Relaxed structures from a DFT study of the asymmetric 21.8° grain boundary (1 -5 3)/(1 -17 5) (Σ21) in CsCl-type NiAl

They can include metastable forms and reference structures, such as a clean host or a free molecule. Learned potentials proposed many of the starting structures, and made any amorphous part.

A form of the boundary (184 Al and 184 Ni atoms), relaxed in r2SCAN:
368
Lattice="10.7152 0 0.0112 5.3576 13.584 0.0012 -4.8654 2.8952 30.3147" pbc="T T T"
Al 10.705 4.534 0.096
Ni 7.659 8.147 0.22
Ni 13.027 12.707 0.224
Ni 2.291 3.589 0.288
Al 4.596 11.79 0.426
Al 4.606 2.681 0.464
Al 9.944 7.26 0.547
Ni 6.915 1.805 0.727
Ni 6.892 10.87 0.675
Ni 12.248 6.343 0.77
Al 3.837 5.409 0.919
Al 9.19 0.92 0.968
Al 9.179 9.974 0.994
Ni 6.133 4.506 1.165
Ni 6.133 13.586 1.206
Ni 11.462 9.091 1.294
Al 3.044 8.185 1.417
Al 8.423 3.625 1.489
Al 8.428 12.669 1.488
Ni 5.356 7.25 1.587
Ni 10.725 2.703 1.75
Ni 10.701 11.761 1.781
Al 7.655 6.339 1.925
Al 13.003 10.89 1.922
Al 2.313 1.776 1.992
Ni 4.622 9.992 2.025
Ni 4.615 0.85 2.221
Ni 9.943 5.439 2.277
Al 6.895 9.07 2.351
Al 1.52 4.521 2.471
Al 12.255 13.545 2.455
Ni 3.851 3.591 2.638
Ni 14.58 12.717 2.578
Ni 9.156 8.17 2.726
Al 6.141 2.676 2.896
Al 6.151 11.787 2.852
Al 11.447 7.26 2.951
Ni 3.065 6.36 3.06
Ni 8.449 1.784 3.165
Ni 8.39 10.858 3.183
Al 5.371 5.449 3.289
Al 0.03 0.888 3.419
Al 10.682 9.955 3.518
Ni 12.958 9.1 3.636
Ni 7.653 4.534 3.652
Al 4.604 8.193 3.694
Ni 7.673 13.52 3.742
Al 9.935 3.622 3.935
Ni 6.891 7.304 4.042
Al 9.967 12.601 4.005
Al 3.889 10.885 4.146
Ni 1.52 2.681 4.185
Ni 12.238 11.673 4.228
Al 3.841 1.771 4.367
Al 9.154 6.382 4.439
Ni 6.174 9.99 4.497
Ni 6.145 0.811 4.652
Ni 11.41 5.464 4.703
Al 3.033 4.545 4.759
Al 13.791 13.536 4.83
Al 8.428 9.091 4.929
Ni 5.367 3.678 4.982
Ni 5.44 12.631 5.049
Al 2.225 7.277 5.221
Ni 10.674 8.165 5.233
Al 7.643 2.698 5.318
Ni 4.58 6.436 5.35
Al 7.733 11.733 5.474
Ni 9.92 1.767 5.589
Ni 3.841 9.11 5.715
Al 6.846 5.553 5.769
Al 1.522 0.885 5.928
Ni 10.045 10.723 5.885
Ni 9.071 4.591 6.132
Al 6.103 8.232 6.185
Ni 13.959 11.602 6.24
Ni 9.216 13.549 6.173
Al 0.651 3.6 6.333
Ni 3.049 2.749 6.466
Al 12.35 9.798 6.516
Al 11.589 12.512 6.47
Ni 8.364 7.312 6.623
Al 5.374 1.874 6.686
Al 5.473 10.795 6.69
Ni 2.232 5.444 6.851
Ni 7.642 0.885 7.043
Al 4.569 4.652 7.035
Al 10.707 6.307 6.984
Ni 7.776 9.921 7.181
Al 4.576 13.5 7.175
Al 3.701 7.347 7.342
Ni 6.802 3.749 7.366
Al 10.006 8.803 7.601
Al 9.089 2.728 7.737
Ni 6.813 12.679 7.665
Ni 5.966 6.569 7.902
Al 9.096 11.824 8.04
Ni 3.838 9.624 8.108
Ni 0.617 1.834 8.176
Al 2.993 0.989 8.308
Al 8.259 5.561 8.287
Ni 10.749 13.762 8.325
Ni 13.188 12.06 8.384
Al 2.135 3.667 8.491
Ni 1.655 8.023 8.541
Ni 10.55 4.395 8.619
Ni 4.62 2.914 8.704
Ni 11.084 10.616 8.683
Al 6.262 9.001 8.819
Ni 3.577 5.541 8.972
Al 4.808 11.607 9.109
Al 6.988 2.526 9.393
Ni 10.136 6.719 9.365
Al 13.989 14.024 9.364
Al 5.769 4.956 9.608
Ni 8.647 9.004 9.606
Al 4.042 7.718 9.802
Ni 7.202 11.21 9.759
Al 2.449 10.12 9.891
Ni 5.725 13.664 9.941
Ni 9.426 2.539 10.222
Al 11.694 12.515 10.155
Al 1.679 6.122 10.26
Al 4.828 1.198 10.398
Ni 7.972 4.854 10.529
Ni 6.367 7.201 10.514
Al 10.944 8.659 10.468
Al 3.474 3.704 10.625
Ni 4.795 9.792 10.697
Al 9.46 10.986 10.719
Al 1.091 2.244 10.857
Al 7.937 13.313 10.907
Ni 3.289 12.208 10.992
Al 10.277 4.671 11.116
Al 8.67 7.076 11.287
Ni 12.562 14.562 11.27
Ni 5.704 3.262 11.353
Ni 4.045 5.877 11.44
Ni 2.47 8.274 11.541
Al 7.119 9.43 11.498
Al 5.66 11.881 11.714
Ni 11.684 10.641 11.753
Al 4.191 14.307 11.919
Ni 10.193 12.992 12.015
Ni 3.299 1.835 12.138
Al 7.987 3.09 12.153
Ni 1.794 4.343 12.175
Ni 0.27 6.775 12.184
Al 6.378 5.487 12.282
Al 4.85 7.961 12.414
Ni 9.428 9.147 12.391
Al 3.307 10.354 12.616
Ni 7.937 11.519 12.612
Ni 6.446 14.008 12.753
Ni -0.406 2.87 12.876
Al 12.505 12.718 12.857
Al 5.617 1.529 13.039
Al 4.112 4.011 13.15
Ni 8.716 5.27 13.088
Al 2.53 6.463 13.211
Ni 7.159 7.634 13.227
Al 0.997 8.841 13.387
Ni 5.632 10.055 13.415
Al 10.199 11.189 13.602
Ni 4.123 12.481 13.62
Al 8.671 13.617 13.759
Al 1.802 2.533 13.854
Ni 13.298 14.863 13.862
Ni 6.388 3.67 14.006
Al 0.269 4.986 13.953
Ni 4.822 6.15 14.1
Al 9.451 7.363 14.11
Ni 3.301 8.547 14.311
Al 7.912 9.722 14.314
Ni 1.784 10.893 14.533
Al 6.399 12.148 14.474
Al 4.888 14.61 14.615
Ni 10.957 13.29 14.691
Ni 4.073 2.182 14.796
Al 8.699 3.441 14.796
Ni 2.549 4.668 14.902
Al 7.132 5.825 14.982
Ni 1.025 7.064 15.054
Al 5.62 8.235 15.16
Ni 10.215 9.406 15.267
Al 4.107 10.644 15.339
Ni 8.69 11.801 15.419
Al 2.54 13.028 15.524
Ni 7.166 14.287 15.524
Ni 0.282 3.18 15.629
Al 6.352 1.859 15.706
Al 4.84 4.321 15.847
Ni 9.455 5.576 15.788
Al 3.327 6.748 16.007
Ni 7.938 7.923 16.01
Al 1.788 9.106 16.21
Ni 6.417 10.32 16.221
Ni 4.851 12.799 16.314
Al 10.97 11.484 16.367
Ni -2.058 1.607 16.459
Al 9.438 13.936 16.467
Al 2.569 2.853 16.562
Ni 7.116 3.988 16.7
Al 1.04 5.28 16.718
Ni 5.608 6.414 16.906
Al 10.243 7.628 16.934
Ni 4.08 8.835 17.094
Al 8.71 10.006 17.11
Ni 2.523 11.199 17.233
Al 7.127 12.458 17.171
Al 5.622 14.94 17.282
Ni 11.645 13.599 17.444
Al -1.265 3.751 17.464
Ni 4.793 2.462 17.568
Ni 3.303 4.951 17.709
Al 7.932 6.116 17.704
Ni 1.811 7.322 17.93
Al 6.389 8.508 17.907
Al 4.861 10.983 18.039
Ni 0.254 9.694 18.125
Ni 9.445 12.127 18.146
Al 3.252 13.379 18.168
Ni 7.94 14.635 18.183
Ni 1.046 3.477 18.306
Al 7.048 2.162 18.402
Al 5.579 4.588 18.607
Ni -0.444 5.829 18.568
Al 4.121 7.039 18.823
Ni 8.769 8.195 18.779
Ni 7.194 10.593 18.881
Al 2.57 9.393 19.033
Ni 5.535 13.207 18.967
Ni -1.323 1.908 19.051
Al 0.962 11.798 19.205
Ni 7.95 4.261 19.329
Al 3.302 3.156 19.414
Al 10.149 14.226 19.464
Al 1.779 5.484 19.601
Ni 6.444 6.678 19.624
Al 7.765 12.766 19.696
Ni 4.872 9.269 19.807
Ni 3.267 11.615 19.791
Al 0.295 7.811 19.853
Al 6.411 15.272 19.923
Al 9.56 10.347 20.06
Ni 1.814 13.931 20.099
Al -0.455 3.954 20.165
Ni 5.514 2.805 20.38
Al 8.79 6.35 20.43
Al 7.197 8.752 20.518
Ni 4.037 5.259 20.562
Ni 2.592 7.466 20.714
Al 5.47 11.513 20.713
Al 4.251 13.943 20.927
Al -2.75 2.445 20.957
Ni 1.103 9.751 20.955
Al 6.431 4.862 21.211
Ni 7.662 10.929 21.348
Al 4.977 7.469 21.502
Ni 0.155 5.853 21.638
Ni 6.619 13.556 21.617
Ni 0.689 12.075 21.701
Ni 9.584 8.446 21.78
Al 9.105 12.803 21.83
Ni -1.949 4.409 21.937
Ni 0.49 2.708 21.996
Al 2.981 10.909 22.034
Al 8.246 15.481 22.012
Ni 10.622 14.636 22.145
Ni 7.401 6.845 22.212
Al 2.143 4.645 22.281
Ni 5.273 9.901 22.418
Al 2.15 13.742 22.583
Ni 4.426 3.79 22.655
Al 1.233 7.666 22.72
Al 7.538 9.123 22.978
Ni 4.438 12.721 22.955
Al 6.663 2.969 23.146
Ni 3.463 6.549 23.14
Al 0.532 10.162 23.337
Al 6.67 11.818 23.285
Ni 3.597 15.585 23.278
Ni 9.007 11.026 23.47
Al 5.766 5.675 23.631
Al 5.865 14.595 23.634
Ni 2.876 9.158 23.698
Al -1.111 6.672 23.805
Al -0.349 3.958 23.851
Ni 8.19 13.72 23.855
Al 10.588 12.87 23.988
Ni 2.024 2.92 24.148
Ni -2.72 4.867 24.08
Al 5.136 8.237 24.135
Ni 2.168 11.879 24.189
Ni 1.194 5.747 24.436
Al 9.717 15.584 24.393
Ni 7.398 7.36 24.606
Al 4.393 10.916 24.552
Ni 1.319 14.702 24.732
Al 3.506 4.736 24.846
Ni 6.659 10.033 24.97
Al 3.597 13.771 25.003
Ni 0.565 8.304 25.088
Al 9.014 9.193 25.1
Ni 5.799 3.838 25.272
Ni 5.872 12.792 25.339
Al 2.811 7.379 25.392
Al -2.552 2.934 25.49
Ni -0.171 11.005 25.618
Al 8.207 11.925 25.562
Ni 5.094 15.659 25.669
Ni 5.065 6.479 25.823
Al 2.085 10.087 25.882
Al 7.398 14.699 25.953
Ni -0.999 4.796 26.093
Ni 9.719 13.789 26.135
Al 7.351 5.584 26.175
Al 1.272 3.869 26.316
Ni 4.348 9.166 26.278
Al 1.304 12.848 26.386
Ni 3.566 2.949 26.578
Al 6.635 8.277 26.627
Ni -1.719 7.37 26.684
Ni 3.586 11.935 26.669
Al 0.557 6.515 26.803
Al 11.209 15.581 26.902
Al 5.868 11.02 27.032
Ni 2.849 5.611 27.138
Ni 2.79 14.685 27.156
Ni 8.175 10.109 27.261
Al -0.208 9.21 27.37
Al 5.098 13.793 27.424
Al 5.088 4.683 27.469
Ni 2.083 8.299 27.595
Ni -3.341 3.752 27.743
Ni 7.388 12.878 27.682
Al 9.719 11.948 27.849
Al -1.016 2.925 27.865
Al 4.344 7.4 27.97
Ni 1.297 11.031 28.044
Ni 6.625 15.62 28.099
Ni 6.617 6.477 28.296
Al 8.926 14.694 28.329
Al -1.764 5.579 28.398
Al 3.584 10.131 28.396
Ni 0.539 4.709 28.54
Ni 0.514 13.766 28.571
Ni 5.883 9.219 28.734
Al 2.811 3.8 28.833
Al 2.816 12.845 28.832
Al 8.195 8.284 28.904
Ni -0.223 7.378 29.027
Ni 5.106 2.883 29.115
Ni 5.106 11.963 29.156
Al 2.061 6.496 29.326
Al 7.402 11.061 29.401
Al 2.049 15.55 29.352
Ni 4.347 5.6 29.646
Ni -1.009 10.126 29.551
Ni 4.324 14.664 29.594
Al 1.295 9.21 29.774
Al -4.072 4.68 29.884
Al 6.633 13.789 29.856
Ni 8.948 12.88 30.033
Ni -1.788 3.763 30.097
Ni 3.58 8.322 30.1
Al 0.534 11.935 30.225
Al 0.492 2.895 30.315

A form of the boundary (191 Al and 191 Ni atoms), relaxed in r2SCAN:
382
Lattice="10.7152 0 0.0015 5.3576 13.584 -0.0069 0.3917 -2.1883 31.5367" pbc="T T T"
Ni 2.679 6.792 0
Ni 8.016 2.231 0.172
Al 10.337 10.428 0.187
Ni 1.96 0.472 0.293
Al 10.342 1.341 0.266
Al 4.978 5.858 0.29
Ni 12.629 9.498 0.542
Ni 7.274 4.933 0.583
Al 9.581 13.144 0.662
Ni 11.894 3.203 0.85
Al 9.568 4.046 0.795
Al 4.195 8.585 0.786
Ni 6.519 7.682 0.968
Ni 11.84 12.231 1.039
Al 3.472 2.275 1.167
Al 8.812 6.781 1.194
Al 14.126 11.309 1.289
Ni 11.134 5.871 1.393
Ni 5.764 10.434 1.381
Ni 5.72 1.347 1.518
Al 8.061 9.542 1.583
Al 2.707 4.955 1.694
Al 8.003 0.439 1.874
Ni 10.344 8.613 1.892
Al 7.306 12.278 1.982
Ni 15.633 13.171 1.985
Ni 4.998 4.02 2.068
Al 12.626 7.683 2.182
Al 7.279 3.098 2.346
Ni 9.584 11.379 2.384
Al 1.23 1.38 2.471
Ni 4.209 6.754 2.478
Ni 9.566 2.173 2.552
Al 6.523 5.858 2.696
Al 11.849 10.43 2.687
Ni 3.512 0.457 2.86
Ni 8.805 4.896 2.982
Ni 14.096 9.528 3.007
Al 11.124 4.047 3.114
Al 5.731 8.628 3.062
Al 11.111 13.136 3.237
Ni 8.045 7.757 3.307
Ni 2.767 3.136 3.398
Al 4.922 11.349 3.519
Ni 13.359 12.225 3.546
Al 10.327 6.754 3.552
Ni 7.264 10.554 3.656
Al 5.023 2.213 3.791
Ni 12.63 5.878 3.865
Ni 6.581 13.171 4.032
Al 9.543 9.615 4.056
Ni 7.328 1.231 4.186
Al 4.197 4.982 4.229
Ni 11.786 8.618 4.325
Ni 6.494 4.036 4.487
Ni 11.272 2.131 4.566
Al 3.362 7.698 4.626
Al 8.812 12.245 4.643
Al 9.668 0.31 4.712
Al 8.896 3.021 4.786
Ni 5.748 6.841 4.77
Ni 11.154 11.293 4.881
Al 2.768 1.255 5.065
Al 8.017 5.922 5.09
Ni 4.929 9.529 5.112
Ni 10.297 4.999 5.296
Al 13.456 10.424 5.317
Ni 5.082 0.328 5.448
Al 7.263 8.85 5.359
Al 1.852 4.055 5.505
Ni 9.491 7.759 5.555
Al 6.332 11.499 5.683
Ni 4.069 3.207 5.947
Al 12.707 12.956 5.911
Al 11.808 6.803 5.997
Al 6.31 2.263 6.34
Ni 0.949 0.258 6.401
Ni 3.344 5.975 6.443
Al 11.103 9.341 6.492
Al 5.681 5.089 6.606
Ni 10.496 2.745 6.708
Ni 7.928 4.107 6.66
Al 4.908 7.767 6.762
Ni 8.417 1.3 6.945
Ni 14.967 12.283 6.922
Ni 13.369 8.545 6.978
Ni 7.353 7.255 7.051
Al 10.224 11.74 7.063
Ni 3.354 -0.023 7.18
Ni 6.078 9.821 7.294
Al 2.099 2.206 7.451
Ni 12.636 10.99 7.631
Al 11.216 4.753 7.672
Ni 6.03 0.065 7.843
Al 9.716 7.088 7.789
Al 8.315 9.502 7.875
Al 6.671 12.084 8.12
Ni 4.518 2.106 8.163
Al 10.422 0.855 8.276
Ni 2.961 4.357 8.266
Al 9.044 3.259 8.531
Ni 12.064 6.871 8.502
Al 7.524 5.537 8.666
Al 14.97 10.491 8.653
Al 8.18 -0.584 8.81
Ni 10.52 9.458 8.785
Al 6.087 8.058 8.953
Ni 8.869 11.638 9.029
Al 6.797 1.873 9.104
Ni 1.986 0.531 9.184
Al 3.703 6.604 9.152
Ni 11.321 2.961 9.328
Al 5.213 4.159 9.273
Al 12.834 9.041 9.432
Ni 9.848 5.396 9.584
Al 4.371 0.248 9.735
Ni 8.312 7.681 9.659
Al 11.294 11.55 9.666
Ni 6.607 10.245 9.775
Ni 15.765 12.616 9.917
Al 2.927 2.668 10.058
Ni 8.962 1.433 10.163
Al 12.173 5.098 10.225
Ni 7.484 3.833 10.373
Al 10.62 7.546 10.422
Ni 5.915 6.218 10.466
Ni 4.39 8.719 10.523
Al 8.963 9.886 10.631
Ni 13.58 11.139 10.583
Ni 6.683 -0.005 10.759
Al 7.396 12.331 10.825
Ni 5.19 2.339 10.932
Al 11.262 1.146 10.997
Ni 3.698 4.811 11.079
Al 9.786 3.55 11.187
Ni 12.932 7.23 11.163
Al 8.235 5.953 11.356
Ni 11.335 9.691 11.375
Al 6.704 8.388 11.494
Al 5.117 10.816 11.604
Ni 9.771 12.074 11.559
Ni 2.914 0.87 11.743
Al 8.946 -0.377 11.771
Ni 12.116 3.3 11.936
Al 7.443 2.029 11.973
Al 5.922 4.44 12.124
Ni 10.584 5.71 12.139
Al 4.408 6.898 12.226
Ni 9.027 8.084 12.301
Al 13.585 9.332 12.332
Ni 7.432 10.519 12.467
Al 12.059 11.751 12.48
Ni 0.529 -0.657 12.684
Al 5.177 0.562 12.655
Al 3.669 2.979 12.815
Ni 9.742 1.725 12.854
Ni 8.215 4.132 13.021
Al 12.876 5.413 12.96
Al 11.348 7.835 13.104
Ni 6.674 6.568 13.167
Ni 5.137 9.001 13.307
Al 9.778 10.24 13.279
Ni 14.322 11.414 13.475
Al 8.238 12.648 13.459
Ni 7.441 0.228 13.641
Al 1.365 1.473 13.643
Ni 5.918 2.646 13.808
Al 10.553 3.878 13.825
Ni 4.405 5.077 13.945
Al 9.006 6.287 13.999
Ni 13.602 7.511 14.05
Al 7.466 8.707 14.157
Ni 12.067 9.933 14.176
Al 5.922 11.114 14.335
Ni 10.535 12.342 14.334
Al 9.741 -0.062 14.529
Ni 3.657 1.17 14.509
Al 8.212 2.343 14.701
Ni 2.14 3.591 14.656
Ni 11.329 6.014 14.79
Al 6.682 4.766 14.862
Al 5.153 7.186 15.008
Ni 9.796 8.427 14.958
Ni 8.258 10.841 15.143
Al 14.336 9.602 15.155
Ni 1.363 -0.332 15.332
Al 12.803 12.015 15.319
Al 5.922 0.843 15.487
Ni 10.542 2.07 15.508
Al 4.398 3.262 15.639
Ni 9.003 4.476 15.676
Al 2.877 5.689 15.768
Ni 7.466 6.902 15.86
Al 12.071 8.116 15.897
Ni 5.927 9.308 16.028
Al 10.547 10.535 16.048
Al 3.666 -0.637 16.216
Ni 15.106 11.71 16.203
Ni 8.211 0.537 16.392
Al 2.133 1.776 16.38
Al 11.316 4.192 16.528
Ni 6.673 2.951 16.577
Ni 5.14 5.364 16.745
Al 9.787 6.612 16.673
Al 8.257 9.035 16.834
Ni 14.329 7.787 16.879
Ni 12.812 10.207 17.027
Al 6.727 11.44 17.007
Ni 5.934 -0.965 17.201
Al 10.547 0.264 17.201
Ni 4.402 1.445 17.36
Al 9.003 2.671 17.378
Ni 2.867 3.866 17.485
Al 7.463 5.091 17.536
Ni 12.063 6.301 17.591
Al 5.916 7.5 17.71
Ni 10.551 8.732 17.727
Al 15.104 9.904 17.892
Ni 9.028 11.15 17.894
Ni 2.147 -0.036 18.061
Al 13.589 12.314 18.069
Ni 11.332 2.377 18.228
Al 6.691 1.138 18.256
Al 5.121 3.543 18.432
Ni 9.795 4.81 18.369
Ni 8.254 7.245 18.514
Al 3.593 5.965 18.575
Al 12.8 8.399 18.72
Ni 6.727 9.653 18.681
Al 11.292 10.816 18.881
Ni 15.94 12.035 18.851
Al 4.41 -0.373 19.055
Ni 9.037 0.859 19.069
Al 2.884 2.046 19.204
Ni 7.442 3.294 19.234
Al 12.061 4.48 19.31
Ni 5.885 5.668 19.396
Al 10.547 6.937 19.412
Ni 4.353 8.078 19.599
Al 9.026 9.349 19.563
Ni 13.555 10.508 19.792
Al 7.523 11.755 19.764
Al 11.352 0.562 19.931
Ni 6.698 -0.697 19.976
Al 9.765 2.99 20.041
Ni 5.134 1.687 20.161
Al 8.234 5.425 20.179
Al 6.683 7.828 20.348
Ni 3.536 4.147 20.373
Ni 12.77 6.566 20.457
Al 5.207 10.232 20.539
Ni 11.279 9.039 20.604
Al 9.073 -0.953 20.711
Ni 9.786 11.383 20.777
Al 7.506 1.492 20.905
Ni 2.889 0.239 20.952
Ni 12.079 2.659 21.012
Al 5.849 3.831 21.114
Ni 10.553 5.16 21.069
Ni 8.985 7.545 21.162
Al 4.296 6.28 21.31
Ni 7.507 9.945 21.372
Al 13.542 8.71 21.477
Ni 0.704 -1.238 21.619
Ni 9.862 1.133 21.76
Al 12.098 11.13 21.801
Al 5.175 -0.172 21.869
Ni 8.157 3.697 21.877
Ni 6.62 5.982 21.951
Al 3.635 2.337 22.103
Ni 5.148 8.417 22.208
Al 11.256 7.219 22.262
Al 12.765 4.774 22.384
Al 9.672 9.505 22.432
Ni 14.483 10.847 22.351
Ni 7.6 -0.26 22.507
Al 10.382 3.32 22.582
Al 8.288 11.962 22.725
Ni 5.949 1.919 22.751
Al 1.499 0.887 22.882
Al 8.945 5.841 22.87
Ni 4.405 4.507 23.034
Al 7.424 8.119 23.004
Ni 13.508 7.021 23.27
Al 6.047 10.523 23.259
Al 9.798 -0.706 23.416
Ni 11.951 9.272 23.373
Al 8.154 1.876 23.661
Al 6.753 4.29 23.746
Ni 10.439 11.313 23.692
Ni 3.833 0.388 23.905
Al 5.253 6.625 23.863
Al 14.37 9.172 24.085
Ni 10.391 1.557 24.242
Ni 13.115 11.401 24.356
Al 6.245 -0.363 24.473
Ni 9.116 4.123 24.484
Ni 1.502 -0.906 24.613
Ni 3.1 2.832 24.557
Ni 8.052 10.077 24.59
Al 11.561 3.611 24.774
Ni 5.973 8.633 24.827
Al 10.788 6.289 24.929
Ni 8.54 7.271 24.875
Al 5.366 2.037 25.043
Ni 13.125 5.403 25.092
Ni 15.52 11.12 25.134
Al 10.158 9.115 25.196
Al 4.661 4.575 25.539
Al 3.762 -1.578 25.625
Ni 12.4 8.171 25.588
Al 10.137 -0.122 25.852
Ni 6.978 3.619 25.98
Al 14.617 7.323 26.031
Ni 11.387 11.05 26.087
Al 3.013 0.954 26.219
Al 9.206 2.528 26.177
Ni 6.172 6.379 26.24
Ni 11.54 1.849 26.423
Al 8.452 5.456 26.446
Al 13.701 10.123 26.47
Ni 5.315 0.085 26.654
Al 7.573 8.357 26.749
Ni 10.721 4.537 26.765
Al 6.801 11.068 26.823
Al 7.657 -0.867 26.893
Al 13.107 3.68 26.909
Ni 9.975 7.342 27.048
Ni 5.197 9.246 26.969
Ni 4.683 2.76 27.21
Al 12.271 6.396 27.307
Ni 9.14 10.147 27.35
Ni 9.888 -1.794 27.503
Al 6.926 1.763 27.479
Ni 3.839 5.5 27.67
Al 11.446 9.164 27.745
Ni 9.205 0.823 27.88
Ni 3.11 -0.847 27.989
Al 11.547 0.029 28.016
Al 6.142 4.624 27.983
Ni 13.702 8.242 28.138
Ni 8.424 3.621 28.229
Al 5.358 -1.758 28.299
Al 5.345 7.331 28.421
Ni 2.373 1.85 28.529
Al 10.737 2.75 28.473
Ni 7.664 6.482 28.553
Ni 12.957 10.921 28.675
Al 4.62 0.948 28.849
Al 9.946 5.52 28.839
Ni 6.903 9.205 28.983
Ni 12.26 4.624 29.058
Al 15.239 9.998 29.065
Ni 6.885 -0.002 29.152
Al 9.19 8.28 29.189
Al 3.843 3.695 29.353
Ni 11.471 7.358 29.467
Ni 0.836 -1.793 29.55
Al 9.162 -0.9 29.553
Ni 6.125 2.765 29.644
Al 8.466 10.939 29.661
Al 13.762 6.423 29.842
Al 8.408 1.836 29.953
Ni 10.749 10.031 30.017
Ni 5.334 5.507 30.142
Al 2.343 0.069 30.246
Ni 10.704 0.944 30.154
Al 7.657 4.597 30.342
Al 12.996 9.103 30.369
Ni 4.629 -0.853 30.496
Ni 9.95 3.696 30.567
Al 12.274 2.793 30.749
Al 6.901 7.332 30.74
Ni 4.575 8.175 30.686
Al 6.888 -1.766 30.873
Ni 3.84 1.88 30.993
Ni 9.195 6.445 30.953
Al 11.491 5.52 31.245
Ni 14.509 10.906 31.243
Al 6.131 0.95 31.349
Al 6.126 10.037 31.269
Ni 8.453 9.147 31.364
